Relaxed surfaces of CuNb4Te2Se6 (C2/m)

Miller indices refer to the conventional cell with roughly a = 27.6 Å, b = 3.6 Å, c = 6.1 Å, beta = 101.5°. A slab's termination, or an adsorbate's site, needn't be the most stable one. Unless it was free, the lattice is the bulk crystal's, which may come from another functional.

A (100) slab with N added as an adsorbate (4 Cu, 1 N, 16 Nb, 24 Se and 8 Te atoms), relaxed in RPBE with the first 28 atoms held:
53
Lattice="7.0877 0 0 0 12.2107 0 0 0 24.999" pbc="T T F"
Te 0 2.885 6.018
Te 3.544 2.885 6.018
Te 0 8.99 6.018
Te 3.544 8.99 6.018
Se 1.772 5.957 6.372
Se 5.316 5.957 6.372
Se 1.772 12.062 6.372
Se 5.316 12.062 6.372
Nb 0 0.91 8.013
Nb 3.544 0.91 8.013
Nb 1.772 3.872 7.983
Nb 5.316 3.872 7.983
Nb 0 7.015 8.013
Nb 3.544 7.015 8.013
Nb 1.772 9.977 7.983
Nb 5.316 9.977 7.983
Se 0 2.954 9.654
Se 3.544 2.954 9.654
Se 1.772 5.922 9.659
Se 5.316 5.922 9.659
Se 0 9.06 9.654
Se 3.544 9.06 9.654
Se 1.772 12.027 9.659
Se 5.316 12.027 9.659
Cu 0 0.906 11.25
Cu 3.544 0.906 11.25
Cu 0 7.012 11.25
Cu 3.544 7.012 11.25
Se 1.767 8.134 12.85
Se 5.321 8.134 12.85
Se 3.544 11.096 12.835
Se 1.756 2 12.896
Se 5.332 2 12.896
Se 0 4.984 12.893
Se 3.544 4.998 12.932
Se 0 11.14 12.938
Nb 3.544 0.887 14.535
Nb 0 7.078 14.513
Nb 3.544 7.096 14.52
Nb 1.835 10.166 14.541
Nb 5.253 10.166 14.541
Nb 0 0.959 14.586
Nb 1.73 4.049 14.583
Nb 5.358 4.049 14.583
Se 1.76 8.105 16.176
Se 5.328 8.105 16.176
Se 1.907 2.016 16.258
Se 5.181 2.016 16.258
Te 0 5.084 16.534
Te 3.544 5.101 16.497
Te 0 11.008 16.608
Te 3.544 11.134 16.551
N 0 0.965 16.654

A (100) slab with N added as an adsorbate (4 Cu, 1 N, 16 Nb, 24 Se and 8 Te atoms), relaxed in RPBE with the first 28 atoms held:
53
Lattice="7.0877 0 0 0 12.2107 0 0 0 24.999" pbc="T T F"
Te 0 2.885 6.018
Te 3.544 2.885 6.018
Te 0 8.99 6.018
Te 3.544 8.99 6.018
Se 1.772 5.957 6.372
Se 5.316 5.957 6.372
Se 1.772 12.062 6.372
Se 5.316 12.062 6.372
Nb 0 0.91 8.013
Nb 3.544 0.91 8.013
Nb 1.772 3.872 7.983
Nb 5.316 3.872 7.983
Nb 0 7.015 8.013
Nb 3.544 7.015 8.013
Nb 1.772 9.977 7.983
Nb 5.316 9.977 7.983
Se 0 2.954 9.654
Se 3.544 2.954 9.654
Se 1.772 5.922 9.659
Se 5.316 5.922 9.659
Se 0 9.06 9.654
Se 3.544 9.06 9.654
Se 1.772 12.027 9.659
Se 5.316 12.027 9.659
Cu 0 0.906 11.25
Cu 3.544 0.906 11.25
Cu 0 7.012 11.25
Cu 3.544 7.012 11.25
Se 1.772 8.092 12.686
Se 5.316 8.172 12.844
Se 3.563 4.96 12.897
Se 7.069 4.96 12.897
Se 3.606 11.153 12.887
Se 7.025 11.153 12.887
Se 1.772 1.966 13.043
Se 5.316 1.895 13.1
Nb 1.772 10.141 14.433
Nb 0.027 7.106 14.453
Nb 3.517 7.106 14.453
Nb 1.772 4.118 14.581
Nb 5.316 4.07 14.589
Nb 5.316 10.178 14.597
Nb 0.049 0.8 14.833
Nb 3.495 0.8 14.833
N 1.772 11.83 15.261
Se 5.316 8.056 16.131
Se 1.772 8.167 16.118
Se 5.316 2.074 16.313
Se 1.772 2.231 16.37
Te 3.55 5.165 16.492
Te 7.082 5.165 16.492
Te 3.931 11.175 16.976
Te 6.7 11.175 16.976

A (100) slab (2 Cu, 8 Nb, 12 Se and 4 Te atoms), relaxed in r2SCAN:
26
Lattice="3.5439 0 0 0 12.2107 0 0 0 24.8943" pbc="T T F"
Te 0 2.89 7.347
Te 0 8.995 7.347
Se 1.772 5.958 7.692
Se 1.772 12.063 7.692
Nb 0 0.911 9.305
Nb 1.772 3.875 9.281
Nb 0 7.016 9.305
Nb 1.772 9.98 9.281
Se 0 2.954 10.923
Se 1.772 5.929 10.93
Se 0 9.059 10.923
Se 1.772 12.035 10.93
Cu 0 0.906 12.447
Cu 0 7.012 12.447
Se 1.772 1.989 13.964
Se 0 4.965 13.972
Se 1.772 8.094 13.964
Se 0 11.07 13.972
Nb 0 0.902 15.59
Nb 1.772 4.044 15.613
Nb 0 7.008 15.59
Nb 1.772 10.149 15.613
Se 1.772 1.96 17.203
Se 1.772 8.066 17.203
Te 0 5.028 17.548
Te 0 11.134 17.548

A (100) slab with H added as an adsorbate (4 Cu, 1 H, 16 Nb, 24 Se and 8 Te atoms, net moment 0.1 μB), relaxed in r2SCAN with the first 28 atoms held:
53
Lattice="7.0877 0 0 0 12.2107 0 0 0 24.8943" pbc="T T F"
Te 0 2.89 6.097
Te 3.544 2.89 6.097
Te 0 8.995 6.097
Te 3.544 8.995 6.097
Se 1.772 5.958 6.442
Se 5.316 5.958 6.442
Se 1.772 12.063 6.442
Se 5.316 12.063 6.442
Nb 1.772 3.875 8.031
Nb 5.316 3.875 8.031
Nb 1.772 9.98 8.031
Nb 5.316 9.98 8.031
Nb 0 0.911 8.055
Nb 3.544 0.911 8.055
Nb 0 7.016 8.055
Nb 3.544 7.016 8.055
Se 0 2.954 9.673
Se 3.544 2.954 9.673
Se 1.772 5.929 9.68
Se 5.316 5.929 9.68
Se 0 9.059 9.673
Se 3.544 9.059 9.673
Se 1.772 12.035 9.68
Se 5.316 12.035 9.68
Cu 0 0.906 11.197
Cu 3.544 0.906 11.197
Cu 0 7.012 11.197
Cu 3.544 7.012 11.197
Se 5.316 2.003 12.676
Se 3.556 4.974 12.716
Se 7.075 4.974 12.716
Se 1.772 8.108 12.692
Se 5.316 8.095 12.721
Se 0.004 11.049 12.695
Se 3.539 11.049 12.695
Se 1.772 1.978 12.806
Nb 3.657 0.842 14.329
Nb 6.974 0.842 14.329
Nb 0.031 7.021 14.334
Nb 3.513 7.021 14.334
Nb 5.316 4.006 14.363
Nb 1.772 4.149 14.361
Nb 1.772 10.13 14.356
Nb 5.316 10.175 14.351
Se 1.772 1.95 15.788
Se 5.316 8.072 15.932
Se 5.316 1.958 15.99
Se 1.772 8.078 15.968
Te 3.56 5.048 16.297
Te 7.071 5.048 16.297
Te 3.548 11.107 16.3
Te 7.083 11.107 16.3
H 1.772 1.928 17.267

A (100) slab with H added as an adsorbate (4 Cu, 1 H, 16 Nb, 24 Se and 8 Te atoms, net moment 0.4 μB), relaxed in r2SCAN with the first 28 atoms held:
53
Lattice="7.0877 0 0 0 12.2107 0 0 0 24.8943" pbc="T T F"
Te 0 2.89 6.097
Te 3.544 2.89 6.097
Te 0 8.995 6.097
Te 3.544 8.995 6.097
Se 1.772 5.958 6.442
Se 5.316 5.958 6.442
Se 1.772 12.063 6.442
Se 5.316 12.063 6.442
Nb 1.772 3.875 8.031
Nb 5.316 3.875 8.031
Nb 1.772 9.98 8.031
Nb 5.316 9.98 8.031
Nb 0 0.911 8.055
Nb 3.544 0.911 8.055
Nb 0 7.016 8.055
Nb 3.544 7.016 8.055
Se 0 2.954 9.673
Se 3.544 2.954 9.673
Se 1.772 5.929 9.68
Se 5.316 5.929 9.68
Se 0 9.059 9.673
Se 3.544 9.059 9.673
Se 1.772 12.035 9.68
Se 5.316 12.035 9.68
Cu 0 0.906 11.197
Cu 3.544 0.906 11.197
Cu 0 7.012 11.197
Cu 3.544 7.012 11.197
Se 1.772 1.999 12.705
Se 5.316 2.008 12.724
Se 3.552 4.973 12.747
Se 7.079 4.973 12.747
Se 1.772 8.104 12.705
Se 5.316 8.106 12.712
Se 3.549 11.081 12.709
Se 7.083 11.081 12.709
Nb 0.011 0.915 14.33
Nb 3.532 0.915 14.33
Nb 3.55 7.034 14.338
Nb 7.082 7.034 14.338
Nb 1.772 10.169 14.343
Nb 1.772 4.014 14.372
Nb 5.316 4.037 14.429
Nb 5.316 10.162 14.355
Se 1.772 8.102 15.948
Se 5.316 1.898 15.964
Se 1.772 1.951 15.966
Se 5.316 8.09 15.958
H 5.316 4.246 16.26
Te 0.098 5.097 16.324
Te 3.446 5.097 16.324
Te 0.005 11.14 16.284
Te 3.539 11.14 16.284

A (100) slab with H added as an adsorbate (4 Cu, 1 H, 16 Nb, 24 Se and 8 Te atoms, net moment 0.2 μB), relaxed in r2SCAN with the first 28 atoms held:
53
Lattice="7.0877 0 0 0 12.2107 0 0 0 24.8943" pbc="T T F"
Te 0 2.89 6.097
Te 3.544 2.89 6.097
Te 0 8.995 6.097
Te 3.544 8.995 6.097
Se 1.772 5.958 6.442
Se 5.316 5.958 6.442
Se 1.772 12.063 6.442
Se 5.316 12.063 6.442
Nb 1.772 3.875 8.031
Nb 5.316 3.875 8.031
Nb 1.772 9.98 8.031
Nb 5.316 9.98 8.031
Nb 0 0.911 8.055
Nb 3.544 0.911 8.055
Nb 0 7.016 8.055
Nb 3.544 7.016 8.055
Se 0 2.954 9.673
Se 3.544 2.954 9.673
Se 1.772 5.929 9.68
Se 5.316 5.929 9.68
Se 0 9.059 9.673
Se 3.544 9.059 9.673
Se 1.772 12.035 9.68
Se 5.316 12.035 9.68
Cu 0 0.906 11.197
Cu 3.544 0.906 11.197
Cu 0 7.012 11.197
Cu 3.544 7.012 11.197
Se 1.772 2.015 12.71
Se 5.316 1.993 12.72
Se 3.573 4.961 12.709
Se 7.059 4.961 12.709
Se 1.772 8.143 12.698
Se 5.316 8.085 12.729
Se 3.548 11.083 12.737
Se 7.084 11.083 12.737
Nb 0.01 0.927 14.342
Nb 3.534 0.927 14.342
Nb 5.316 4.024 14.378
Nb 1.772 4.07 14.368
H 1.772 6.023 14.426
Nb 0.036 7.005 14.355
Nb 3.508 7.005 14.355
Nb 5.316 10.141 14.373
Nb 1.772 10.169 14.373
Se 1.772 1.986 15.963
Se 5.316 1.959 15.966
Se 1.772 8.117 16.003
Se 5.316 8.052 15.962
Te 3.563 5.018 16.328
Te 7.068 5.018 16.328
Te 3.548 11.149 16.298
Te 7.084 11.149 16.298

A (100) slab with N added as an adsorbate (4 Cu, 1 N, 16 Nb, 24 Se and 8 Te atoms, net moment 0.9 μB), relaxed in r2SCAN with the first 28 atoms held:
53
Lattice="7.0877 0 0 0 12.2107 0 0 0 24.8943" pbc="T T F"
Te 0 2.89 6.097
Te 3.544 2.89 6.097
Te 0 8.995 6.097
Te 3.544 8.995 6.097
Se 1.772 5.958 6.442
Se 5.316 5.958 6.442
Se 1.772 12.063 6.442
Se 5.316 12.063 6.442
Nb 1.772 3.875 8.031
Nb 5.316 3.875 8.031
Nb 1.772 9.98 8.031
Nb 5.316 9.98 8.031
Nb 0 0.911 8.055
Nb 3.544 0.911 8.055
Nb 0 7.016 8.055
Nb 3.544 7.016 8.055
Se 0 2.954 9.673
Se 3.544 2.954 9.673
Se 1.772 5.929 9.68
Se 5.316 5.929 9.68
Se 0 9.059 9.673
Se 3.544 9.059 9.673
Se 1.772 12.035 9.68
Se 5.316 12.035 9.68
Cu 0 0.906 11.197
Cu 3.544 0.906 11.197
Cu 0 7.012 11.197
Cu 3.544 7.012 11.197
Se 0 5.022 12.614
Se 1.845 1.924 12.666
Se 5.242 1.924 12.666
Se 1.776 8.067 12.735
Se 5.312 8.067 12.735
Se 3.544 4.907 12.802
Se 3.544 11.01 12.786
Se 0 11.054 12.766
Nb 0 0.854 14.424
Nb 3.544 0.889 14.373
N 0 2.865 14.361
Nb 1.658 4.067 14.424
Nb 5.43 4.067 14.424
Nb 0 6.963 14.365
Nb 3.544 7.005 14.364
Nb 1.765 10.091 14.396
Nb 5.323 10.091 14.396
Se 1.87 1.901 16.05
Se 5.218 1.901 16.05
Se 1.774 8.032 15.986
Se 5.313 8.032 15.986
Te 3.544 5.003 16.328
Te 3.544 11.071 16.312
Te 0 11.087 16.355
Te 0 5.121 16.472

A (100) slab (2 Cu, 8 Nb, 12 Se and 4 Te atoms), relaxed in r2SCAN+rVV10:
26
Lattice="3.5411 0 0 0 12.2022 0 0 0 24.8934" pbc="T T F"
Te 0 2.89 7.381
Te 0 8.991 7.381
Se 1.771 5.955 7.722
Se 1.771 12.056 7.722
Nb 0 0.913 9.337
Nb 1.771 3.873 9.314
Nb 0 7.014 9.337
Nb 1.771 9.974 9.314
Se 0 2.958 10.954
Se 1.771 5.922 10.955
Se 0 9.059 10.954
Se 1.771 12.023 10.955
Cu 0 0.903 12.447
Cu 0 7.004 12.447
Se 1.771 1.985 13.938
Se 0 4.95 13.939
Se 1.771 8.086 13.938
Se 0 11.051 13.939
Nb 0 0.893 15.556
Nb 1.771 4.035 15.58
Nb 0 6.995 15.556
Nb 1.771 10.136 15.58
Se 1.771 1.952 17.171
Se 1.771 8.054 17.171
Te 0 5.018 17.513
Te 0 11.119 17.513
